Relaxed surfaces of SiO2 (P43212)

Miller indices refer to the conventional cell with roughly a = 7.5 Å, c = 8.7 Å. A slab's termination, or an adsorbate's site, needn't be the most stable one. Unless it was free, the lattice is the bulk crystal's, which may come from another functional.

A (113) slab (120 O and 60 Si atoms), relaxed in r2SCAN with the first 64 atoms held:
180
Lattice="10.6472 0 0 5.3236 18.1562 0 0 0 26.3717" pbc="T T F"
Si 11.742 14.477 10.629
O 3.636 2.472 10.687
O 8.342 7.011 10.687
Si 10.647 0.223 10.968
O 12.952 15.462 11.027
O 14.718 17.373 11.041
O 10.273 1.631 11.649
O 10.634 4.229 11.726
O 1.821 6.067 11.705
O 5.336 13.171 11.8
O 7.011 15.162 11.771
O 6.577 17.767 11.769
Si 9.552 3.052 11.886
O 11.021 13.897 11.949
Si 7.688 16.616 11.915
Si 13.606 16.621 11.924
Si 4.417 11.872 12.032
Si 2.959 7.122 12.14
Si 7.688 7.127 12.149
O 11.021 9.847 12.115
Si 4.229 2.535 12.178
O 5.311 1.358 12.338
O 6.577 5.976 12.295
O 7.011 8.581 12.293
O 5.336 10.572 12.264
O 4.95 3.956 12.415
O 12.468 17.676 12.36
O 4.07 6.37 13.023
O 12.952 8.281 13.037
Si 5.324 5.364 13.096
O 3.019 2.328 13.22
Si 6.418 9.794 13.161
O 14.283 15.945 13.22
Si 6.23 0.452 13.298
O 8.826 6.914 13.27
O 14.15 12.147 13.326
O 8.96 3.115 13.377
Si 11.742 9.266 13.435
O 8.342 16.732 13.377
Si 10.647 13.696 13.5
O 7.629 10.779 13.559
O 9.394 12.691 13.573
O 7.145 1.385 14.237
O 10.273 15.104 14.181
O 10.66 8.488 14.332
O 12.335 10.479 14.303
O 11.9 13.084 14.301
O 10.634 17.703 14.258
Si 13.012 11.933 14.447
Si 9.552 16.526 14.418
O 5.697 9.214 14.481
Si 8.282 11.938 14.457
O 5.697 5.164 14.648
Si 9.741 7.189 14.564
Si 2.365 2.445 14.681
Si 8.282 2.44 14.672
Si 14.876 16.008 14.71
O 1.253 1.293 14.827
O 1.687 3.898 14.825
O 10.66 5.89 14.796
O 7.145 12.993 14.892
O 5.311 14.831 14.87
O 15.597 17.43 14.947
O 7.629 3.599 15.57
O 4.523 10.232 6.48
Si 8.619 2.032 6.939
O 6.413 8.235 7.09
O 6.48 15.25 7.133
O 7.419 0.855 7.2
O 6.869 17.929 7.184
O 10.211 1.511 7.257
O 5.36 12.817 7.316
Si 13.249 15.692 7.492
Si 5.158 9.151 7.57
Si 4.597 11.419 7.637
Si 7.342 16.486 7.552
O 6.195 5.635 7.829
Si 5.44 14.272 8
O 14.683 15.037 7.962
Si 0.851 1.03 8.074
O 8.359 3.064 8.21
Si 6.906 7.092 8.173
O 13.771 11.783 8.188
O 8.707 16.249 8.25
O 4.023 3.707 8.316
O 8.535 7.081 8.255
O 4.04 8.166 8.262
O 8.7 12.685 8.286
O 2.059 2.019 8.456
Si 6.924 0.132 8.585
O 5.481 10.423 8.619
O 13.115 16.911 8.601
Si 5.226 4.71 8.799
O 10.683 17.814 8.858
O 0.389 0.264 9.407
Si 2.905 3.103 9.36
O 6.146 7.619 9.545
O 6.013 14.293 9.497
Si 9.784 16.612 9.474
Si 7.53 2.834 9.582
O 6.204 3.735 9.617
Si 9.489 7.173 9.606
Si 4.523 7.398 9.631
Si 13.006 11.814 9.617
O 7.221 1.234 9.735
O 4.367 5.782 9.667
O 10.606 6.008 9.734
O 11.933 10.621 9.734
Si 8.643 12.161 9.707
O 12.27 13.258 9.72
O 10.666 15.3 9.731
O 1.825 4.203 9.819
O 10.279 8.581 9.797
O 9.425 10.969 10.393
Si 10.693 9.959 10.537
O 3.482 11.653 10.743
O 8.832 16.896 10.746
O 8.378 3.301 10.839
Si 11.543 5.141 10.756
O 7.729 12.809 10.846
O 3.669 7.902 10.883
Si 6.508 13.861 10.987
O 9.386 1.672 15.54
Si 10.64 0.689 15.596
Si 11.806 5.189 15.695
O 8.584 7.395 15.661
O 3.535 2.142 15.753
Si 6.2 13.872 15.849
O 13.646 15.802 15.783
O 8.975 11.446 15.885
O 13.659 12.086 15.884
O 8.896 16.643 15.888
Si 6.398 4.581 15.998
O 2.306 6.279 15.952
O 4.306 7.824 16.091
Si 5.365 9.02 16.064
O 10.683 13.318 16.284
O 4.899 10.429 16.65
O 7.24 14.733 16.737
O 5.269 13 16.791
O 5.29 3.741 16.867
O 6.89 5.819 16.878
O 6.652 8.523 16.904
Si 10.174 11.872 16.942
O 11.227 4.513 17.032
Si 3.092 7.272 17.017
Si 7.637 7.256 16.955
O 10.702 7.689 17.039
Si 4.147 11.818 17.037
O 0.444 0.501 17.125
Si 4.438 2.404 17.051
O 11.016 10.503 17.141
Si 8.302 15.839 17.178
O 5.467 1.169 17.255
O 12.991 8.718 17.382
Si 13.285 16.013 17.36
O 12.544 17.449 17.576
Si 11.451 9.034 17.679
Si 10.762 14.098 17.726
O 12.231 14.86 17.873
O 9.615 15.243 17.916
O 14.909 16.15 17.872
O 7.46 16.86 18.123
Si 5.984 0.042 18.277
O 3.345 2.376 18.31
O 3.436 6.423 18.304
O 8.467 7.319 18.347
O 10.221 12.679 18.435
Si 6.162 17.765 18.399
Si 10.551 4.396 18.517
Si 10.069 7.315 18.535
O 3.5 11.881 18.472
O 9.23 3.575 18.55
Si 1.94 2.243 19.011
O 15.421 17.005 18.977
O 10.562 5.909 19.144
O 10.784 8.669 19.163
O 1.142 3.527 19.344
O 1.375 0.814 19.421
O 10.673 17.909 19.616

A (102) slab (72 O and 36 Si atoms), relaxed in r2SCAN with the first 38 atoms held:
108
Lattice="7.5287 0 0 0 17.3582 0 0 0 25.3625" pbc="T T F"
Si 2.866 5.443 10.606
O 5.316 15.985 10.994
O 0.437 16.089 11.011
O 2.741 1.746 11.257
O 6.505 2.508 11.257
O 4.201 5.523 11.503
O 1.552 5.627 11.52
Si 4.662 11.835 11.917
Si 6.631 16.169 11.908
O 0.941 9.68 12.198
O 6.634 5.926 12.334
O 4.642 10.281 12.325
O 3.328 12.569 12.439
O 5.977 12.531 12.538
O 6.587 0.243 12.633
Si 6.211 1.808 12.678
Si 5.082 6.152 12.688
Si 3.123 1.587 12.811
Si 0.641 5.927 12.811
O 4.788 7.733 12.801
O 6.652 15.032 13.043
O 4.66 1.998 13.052
O 2.887 0.049 13.216
O 0.895 13.083 13.207
Si 4.405 9.154 13.449
Si 6.888 13.494 13.449
O 1.023 7.349 13.459
Si 1.318 8.929 13.572
Si 2.446 13.274 13.581
O 2.823 14.839 13.627
O 2.212 2.55 13.722
O 7.092 2.512 13.82
O 0.877 4.8 13.934
O 2.869 9.155 13.925
O 4.706 5.402 14.061
Si 0.898 3.246 14.342
Si 2.866 16.27 14.351
O 0.437 9.559 14.757
O 6.385 9.065 7.499
O 2.95 9.067 7.808
O 3.945 11.597 8.043
O 1.409 11.526 8.068
Si 2.698 10.609 8.294
O 6.492 12.383 8.374
O 1.348 16.42 8.492
O 3.275 1.811 8.712
O 4.418 16.655 8.7
Si 4.491 0.837 8.758
O 5.878 1.545 8.877
O 6.624 6.703 8.918
Si 6.298 8.383 8.857
Si 4.986 12.514 8.897
O 4.249 5.281 8.979
Si 5.773 5.402 9.042
O 4.685 14.105 9.026
Si 0.426 12.412 9.058
O 6.666 4.08 9.154
Si 3.257 8.329 9.274
O 0.808 2.074 9.415
O 0.875 13.886 9.466
O 4.803 8.43 9.645
Si 6.859 2.573 9.7
Si 1.318 15.498 9.721
O 2.602 6.98 9.813
Si 4.29 15.433 9.848
Si 2.291 2.437 9.876
O 2.407 9.813 9.933
O 2.457 3.999 9.987
O 7.379 8.861 10.022
O 4.78 11.869 10.346
O 0.422 11.481 10.405
O 2.83 15.33 10.45
Si 0.819 9.947 10.639
O 5.356 9.362 14.75
O 2.716 12.669 15.038
O 6.562 13.26 15.013
O 5.399 1.134 15.143
O 1.567 16.557 15.302
O 4.155 16.25 15.411
Si 4.586 5.042 15.663
Si 6.658 9.579 15.668
O 0.718 3.06 15.907
O 5.164 3.574 16.115
Si 5.301 17.18 16.098
O 3.059 2.045 16.222
O 3.084 5.174 16.204
Si 4.66 2.055 16.284
O 5.68 6.058 16.363
Si 6.179 12.54 16.404
O 6.72 16.466 16.35
O 6.592 10.98 16.456
Si 3.194 12.085 16.51
O 6.909 8.308 16.712
Si 0.747 16.822 16.664
Si 7.022 6.737 16.798
O 3.034 10.597 16.781
O 4.668 12.803 16.776
Si 1.687 2.389 16.995
O 0.742 5.914 17.186
O 4.941 0.821 17.396
O 1.037 0.901 17.359
O 2.292 13.149 17.54
O 7.124 13.366 17.507
Si 1.021 14.01 17.563
Si 2.28 5.206 17.706
O 1.157 15.578 17.695
O 1.905 3.584 18.046
O 2.971 5.99 18.807

A (211) slab (96 O and 48 Si atoms), relaxed in r2SCAN with the first 57 atoms held:
144
Lattice="11.4571 0 0 -1.5626 13.62 0 0 0 25.9436" pbc="T T F"
O 2.189 13.249 10.723
O 11.35 0.694 10.804
Si 10.251 10.262 10.818
O 7.804 0.536 10.854
O 1.904 7.445 10.865
O 6.508 2.797 11.008
Si 2.385 3.549 11.062
O 3.975 3.392 11.218
Si 5.468 3.991 11.273
Si 9.578 5.791 11.433
Si 5.981 12.661 11.393
O -0.349 6.295 11.452
O 8.929 9.655 11.505
O 4.103 8.705 11.606
O 1.912 4.945 11.714
O 8.595 7.04 11.662
O 1.681 2.334 11.844
Si 1.206 6.384 11.852
O 0.002 10.311 11.879
O 4.45 12.483 11.865
Si 0.36 1.465 12.137
Si 2.895 12.817 12.102
O 6.636 8.667 12.237
Si 8.226 8.462 12.32
O 10.609 2.423 12.594
O 9.317 4.713 12.6
O 6.963 12.387 12.633
O 5.771 4.606 12.727
O 2.197 11.495 12.696
Si 5.143 8.485 12.81
O 4.301 0.421 13.134
Si 0.862 10.739 13.173
O 0.718 0.409 13.296
O 1.363 6.858 13.381
O 4.945 7.012 13.433
Si 9.749 3.449 13.491
O 8.699 8.519 13.86
O 4.84 9.585 13.941
O 8.414 2.716 14.002
Si 5.304 5.533 13.955
O 1.294 9.427 13.991
O -0.002 11.688 14.145
Si 7.332 12.44 14.199
O 8.922 12.283 14.355
Si -1.041 12.882 14.41
Si 1.033 7.932 14.53
Si 4.63 1.062 14.57
O 6.161 1.566 14.589
O 3.982 4.925 14.642
O 10.613 3.976 14.743
O 3.648 2.311 14.799
O 8.422 0.216 14.851
Si 7.716 1.655 14.989
O 6.511 5.582 15.016
O -0.497 7.754 15.002
O 6.629 11.225 14.98
Si 5.307 10.356 15.273
O 1.472 8.244 4.898
O 5.484 1.42 6.149
Si 1.348 8.837 6.274
O 2.465 9.738 7.004
O 0.037 8.622 7.216
Si 5.365 1.4 7.649
O 8.192 4.45 7.596
O 9.765 10.563 7.608
O 4.313 4.848 8.021
O 8.927 8.068 8.071
Si 10.256 9.098 8.113
O 7.397 11.402 8.133
O 4.76 10.654 8.193
O 6.473 6.658 8.299
Si 3.133 10.437 8.309
O 9.204 13.225 8.307
O 4.025 0.901 8.435
O 0.526 1.74 8.402
O 10.774 4.123 8.488
Si 7.409 7.864 8.496
Si 8.953 11.655 8.498
O 2.429 11.876 8.485
O 6.532 1.47 8.746
Si 0.555 3.255 8.738
Si 9.045 4.121 8.807
Si 5.046 5.86 8.906
Si 6.192 10.694 8.939
O 6.73 9.146 9.13
O 0.235 13.238 9.127
Si 1.852 13.221 9.164
Si 0.378 0.356 9.259
O 4.17 7.197 9.414
O 1.851 3.661 9.516
O 8.791 2.665 9.611
O -0.728 9.221 9.65
O 2.813 9.48 9.552
Si 7.43 1.898 10.027
O 9.146 5.222 10.021
O 9.587 11.521 10.029
O 5.681 5.246 10.297
Si 3.275 8.138 10.342
O 6.175 11.452 10.342
Si 9.404 8.075 15.265
Si 3.514 3.672 15.59
O 2.84 13.429 15.568
O 2.095 7.696 15.745
O 1.896 3.886 15.813
O 8.661 6.755 15.774
O 4.206 11.367 15.906
O -0.86 13.574 15.875
Si 0.252 3.762 16
O 5.81 9.167 16.21
O 0.222 10.484 16.311
Si 7.35 6.034 16.355
O 9.405 9.171 16.448
O 7.38 2.252 16.524
O -0.016 2.303 16.653
O 4.598 3.257 16.829
O 9.703 0.083 16.916
Si 3.499 12.622 16.883
Si 11.238 0.748 16.975
O -0.074 4.966 17.038
O 7.772 4.753 17.199
Si -1.118 10.235 17.247
Si 2.526 7.881 17.299
Si 5.753 2.183 17.387
O 6.591 7.058 17.41
O 5.458 0.613 17.54
Si 5.603 8.316 17.533
O 9.167 11.304 17.511
O 4.107 7.715 17.645
Si 1.216 10.641 17.624
O 2.146 11.962 17.608
Si 0.131 6.331 17.824
O 2.194 9.364 17.808
Si 7.987 3.299 17.899
O 1.7 6.678 18.044
Si 8.566 12.652 18.098
O 4.678 11.979 18.198
O 10.497 7.285 18.266
O 9.342 2.878 18.449
O 11.404 0.036 18.495
O 6.518 2.915 18.606
O -0.121 10.39 18.598
Si 5.941 11.171 18.556
O 5.949 9.564 18.663
O 7.244 12.032 18.915

A (001) slab (96 O and 48 Si atoms), relaxed in r2SCAN with the first 72 atoms held:
144
Lattice="10.6472 0 0 0 10.6472 0 0 0 31.5049" pbc="T T F"
O 3.019 1.687 11.178
O 8.342 7.011 11.178
O 7.145 0.374 11.624
O 1.821 5.697 11.624
O 1.253 0.013 12.1
O 6.577 5.336 12.1
Si 2.365 1.095 12.519
Si 8.282 1.095 12.509
Si 5.324 4.417 12.514
Si 2.959 6.418 12.509
Si 7.688 6.418 12.519
Si 0 9.741 12.514
O 9.394 0.013 12.928
O 4.07 5.336 12.928
O 1.687 2.305 13.337
O 7.011 7.629 13.337
O 3.503 0.374 13.404
O 8.826 5.697 13.404
O 7.629 1.687 13.85
O 5.697 3.503 13.783
O 2.305 7.011 13.85
O 0.374 8.826 13.783
O 0.013 4.07 14.259
O 5.336 9.394 14.259
Si 4.417 0 14.673
Si 6.418 2.365 14.668
Si 1.095 2.959 14.678
Si 9.741 5.324 14.673
Si 1.095 7.688 14.668
Si 6.418 8.282 14.678
O 5.336 1.253 15.087
O 0.013 6.577 15.087
O 2.305 3.636 15.496
O 7.629 8.96 15.496
O 0.374 1.821 15.563
O 5.697 7.145 15.563
O 8.826 4.95 15.942
O 3.503 10.273 15.942
O 7.011 3.019 16.009
O 1.687 8.342 16.009
O 4.07 5.311 16.418
O 9.394 10.634 16.418
Si 0 0.907 16.832
Si 2.959 4.229 16.837
Si 7.688 4.229 16.827
Si 5.324 6.23 16.832
Si 2.365 9.552 16.827
Si 8.282 9.552 16.837
O 6.577 5.311 17.246
O 1.253 10.634 17.246
O 3.636 3.019 17.655
O 1.821 4.95 17.722
O 8.96 8.342 17.655
O 7.145 10.273 17.722
O 10.273 1.821 18.101
O 4.95 7.145 18.101
O 8.342 3.636 18.168
O 3.019 8.96 18.168
O 5.311 1.253 18.577
O 10.634 6.577 18.577
Si 6.23 0 18.991
Si 4.229 2.365 18.996
Si 9.552 2.959 18.986
Si 0.907 5.324 18.991
Si 9.552 7.688 18.996
Si 4.229 8.282 18.986
O 10.634 4.07 19.405
O 5.311 9.394 19.405
O 4.95 3.503 19.881
O 10.273 8.826 19.881
O 8.96 2.305 20.327
O 3.636 7.629 20.327
O 8.199 9.589 6.631
O 3.871 0.092 7.518
O 3.376 4.724 7.543
O 1.54 2.387 7.882
Si 8.632 9.953 8.038
O 9.91 0.493 8.053
Si 2.345 3.687 8.364
O 6.034 4.379 8.502
O 8.262 6.01 8.459
Si 2.963 10.064 8.518
Si 0.535 1.217 8.646
Si 4.543 4.948 8.673
Si 7.61 4.689 8.777
O 1.604 0.052 9.082
O 9.104 8.719 9.072
O 7.467 10.64 9.068
O 1.445 4.66 9.237
O 3.755 3.373 9.346
O 3.235 8.669 9.282
O 8.322 3.414 9.436
O 4.577 6.375 9.451
O 0.039 2.105 9.917
O 0.044 6.749 9.91
O 5.226 1.027 10.019
Si 4.38 7.931 10.17
Si 6.409 10.521 10.228
Si 9.501 7.797 10.285
O 5.611 9.02 10.332
Si 4.344 2.257 10.49
Si 9.542 3.07 10.497
Si 0.715 5.425 10.465
O 10.226 4.427 11.024
O 5.146 3.369 11.312
O 10.266 8.778 11.33
O 3.744 7.555 11.619
O 8.872 2.375 11.758
O 2.948 1.775 19.746
O 8.417 6.903 19.887
O 7.191 0.382 20.176
O 1.956 5.501 20.192
O 0.897 0.421 20.481
Si 2.253 1.106 21.008
Si 3.066 6.303 21.015
Si 10.545 9.932 21.04
Si 8.174 1.147 21.22
O 6.951 5.037 21.173
Si 5.45 4.238 21.277
Si 8.04 6.267 21.335
O 4.297 5.421 21.486
O 3.219 10.609 21.587
O 9.222 10.603 21.595
O 1.91 2.326 22.069
O 9.596 6.07 22.055
O 1.95 6.892 22.158
O 7.301 7.411 22.224
O 0.663 9.203 22.268
O 7.253 1.544 22.434
O 5.33 3.18 22.437
O 5.272 9.044 22.422
Si 0.635 3.037 22.728
Si 0.376 6.105 22.833
Si 4.107 10.113 22.858
O 9.962 2.385 23.047
O 0.946 4.614 23.003
Si 5.905 7.684 22.985
Si 1.637 8.303 23.141
O 4.831 0.737 23.452
Si 6.018 2.016 23.467
O 2.936 9.108 23.623
O 5.227 6.776 23.983
O 0.6 7.272 23.962
O 6.382 2.449 24.875
